Relaxed structures: R-3c Al2O3(01-12) on Fm-3m RbBr(110)

4 cells of Al2O3(01-12) on 3 of RbBr(110), with [2-1-10] along [1-10]; the film is strained by +2.1% and +0.5% in the plane and −0.7% along its normal. The learned potential PET-MAD placed the film on the substrate, for up to three pairs of terminations. DFT then relaxed up to 6 Å on each side of the interface, with the rest of the substrate held and the rest of the film rigid, and the same atoms of each slab alone.

The strained slab of R-3c Al2O3(01-12) alone (80 Al and 120 O atoms), relaxed in r2SCAN+rVV10:
200
Lattice="4.8483 0 0 0 20.5695 0 0 0 30.24" pbc="T T F"
O 2.87 2.494 7.219
O 2.022 5.066 7.219
O 2.871 7.637 7.219
O 2.023 10.208 7.219
O 2.871 12.779 7.219
O 2.023 15.351 7.219
O 2.87 17.921 7.219
O 2.023 20.493 7.22
Al 1.379 1.6 7.621
Al 3.513 4.171 7.621
Al 1.38 6.742 7.621
Al 3.513 9.313 7.621
Al 1.38 11.885 7.621
Al 3.513 14.456 7.621
Al 1.379 17.027 7.621
Al 3.513 19.598 7.621
O 4.612 0.496 8.108
O 0.28 3.068 8.108
O 4.612 5.639 8.108
O 0.281 8.21 8.108
O 4.612 10.781 8.108
O 0.281 13.352 8.108
O 4.612 15.924 8.108
O 0.28 18.494 8.108
Al 3.675 1.936 8.871
Al 1.218 4.507 8.871
Al 3.675 7.078 8.871
Al 1.218 9.649 8.871
Al 3.675 12.22 8.871
Al 1.218 14.792 8.871
Al 3.674 17.363 8.871
Al 1.218 19.934 8.871
O 1.981 1.215 9.334
O 2.911 3.787 9.334
O 1.981 6.358 9.334
O 2.911 8.929 9.334
O 1.981 11.5 9.335
O 2.911 14.071 9.334
O 1.981 16.642 9.334
O 2.911 19.214 9.335
O 4.405 2.023 10.589
O 0.487 4.595 10.589
O 4.405 7.166 10.589
O 0.488 9.737 10.589
O 4.405 12.308 10.589
O 0.488 14.879 10.589
O 4.405 17.45 10.589
O 0.488 20.022 10.589
Al 1.232 1.269 10.989
Al 3.66 3.84 10.989
Al 1.232 6.411 10.989
Al 3.66 8.982 10.989
Al 1.232 11.554 10.99
Al 3.66 14.125 10.989
Al 1.232 16.696 10.989
Al 3.66 19.267 10.989
O 2.714 0.135 11.688
O 2.178 2.706 11.688
O 2.714 5.277 11.688
O 2.178 7.849 11.688
O 2.714 10.42 11.688
O 2.178 12.991 11.688
O 2.714 15.562 11.688
O 2.178 18.133 11.688
Al 3.66 1.573 12.363
Al 1.231 4.145 12.363
Al 3.66 6.716 12.363
Al 1.231 9.287 12.363
Al 3.66 11.858 12.363
Al 1.231 14.429 12.363
Al 3.66 17 12.363
Al 1.231 19.572 12.363
O 0.495 0.818 12.72
O 4.396 3.388 12.721
O 0.495 5.961 12.72
O 4.396 8.531 12.721
O 0.495 11.103 12.72
O 4.396 13.673 12.721
O 0.495 16.245 12.72
O 4.396 18.816 12.721
O 2.919 1.663 14.06
O 1.972 4.235 14.06
O 2.919 6.806 14.06
O 1.972 9.377 14.06
O 2.919 11.948 14.06
O 1.972 14.52 14.06
O 2.919 17.09 14.06
O 1.972 19.662 14.06
Al 1.237 0.907 14.418
Al 3.654 3.478 14.417
Al 1.237 6.049 14.418
Al 3.654 8.621 14.417
Al 1.237 11.192 14.418
Al 3.654 13.763 14.417
Al 1.237 16.334 14.418
Al 3.654 18.905 14.417
O 0.291 2.349 15.114
O 4.601 4.92 15.113
O 0.291 7.491 15.114
O 4.601 10.063 15.113
O 0.291 12.634 15.114
O 4.601 15.205 15.113
O 0.291 17.776 15.114
O 4.601 20.347 15.113
Al 3.655 1.219 15.809
Al 1.236 3.79 15.809
Al 3.655 6.362 15.809
Al 1.236 8.932 15.809
Al 3.655 11.504 15.809
Al 1.236 14.075 15.809
Al 3.655 16.646 15.809
Al 1.236 19.217 15.809
O 1.972 0.463 16.167
O 2.92 3.035 16.167
O 1.972 5.605 16.167
O 2.92 8.178 16.167
O 1.972 10.748 16.167
O 2.92 13.32 16.167
O 1.972 15.89 16.167
O 2.92 18.462 16.167
O 4.396 1.31 17.506
O 0.495 3.88 17.507
O 4.396 6.452 17.506
O 0.495 9.022 17.507
O 4.396 11.594 17.506
O 0.495 14.165 17.507
O 4.396 16.737 17.506
O 0.495 19.307 17.507
Al 1.23 0.553 17.864
Al 3.661 3.124 17.864
Al 1.23 5.695 17.864
Al 3.661 8.266 17.864
Al 1.23 10.838 17.864
Al 3.661 13.409 17.864
Al 1.23 15.98 17.864
Al 3.661 18.551 17.864
O 2.177 1.995 18.559
O 2.715 4.566 18.56
O 2.177 7.137 18.559
O 2.715 9.708 18.56
O 2.177 12.279 18.559
O 2.715 14.851 18.56
O 2.177 17.422 18.559
O 2.715 19.993 18.56
Al 3.658 0.864 19.251
Al 1.233 3.434 19.251
Al 3.658 6.006 19.251
Al 1.233 8.577 19.251
Al 3.658 11.149 19.251
Al 1.233 13.719 19.251
Al 3.658 16.291 19.251
Al 1.233 18.862 19.251
O 0.485 0.107 19.643
O 4.406 2.679 19.643
O 0.485 5.249 19.643
O 4.406 7.821 19.643
O 0.485 10.392 19.643
O 4.406 12.963 19.643
O 0.485 15.534 19.643
O 4.406 18.106 19.643
O 2.909 0.919 20.904
O 1.982 3.489 20.904
O 2.909 6.061 20.904
O 1.982 8.632 20.904
O 2.909 11.204 20.904
O 1.982 13.774 20.904
O 2.909 16.346 20.904
O 1.982 18.916 20.904
Al 1.215 0.197 21.366
Al 3.675 2.769 21.365
Al 1.215 5.339 21.366
Al 3.675 7.912 21.365
Al 1.215 10.482 21.366
Al 3.675 13.054 21.365
Al 1.215 15.624 21.366
Al 3.675 18.197 21.365
O 0.279 1.633 22.136
O 4.612 4.204 22.135
O 0.279 6.775 22.136
O 4.612 9.347 22.135
O 0.279 11.917 22.136
O 4.612 14.489 22.135
O 0.279 17.06 22.136
O 4.612 19.631 22.135
Al 3.512 0.53 22.616
Al 1.379 3.101 22.616
Al 3.512 5.672 22.616
Al 1.379 8.243 22.616
Al 3.512 10.814 22.616
Al 1.379 13.386 22.616
Al 3.512 15.957 22.616
Al 1.379 18.528 22.616
O 2.869 2.205 23.021
O 2.022 4.775 23.021
O 2.869 7.347 23.021
O 2.022 9.917 23.021
O 2.869 12.49 23.021
O 2.022 15.06 23.021
O 2.869 17.632 23.021
O 2.022 20.202 23.021
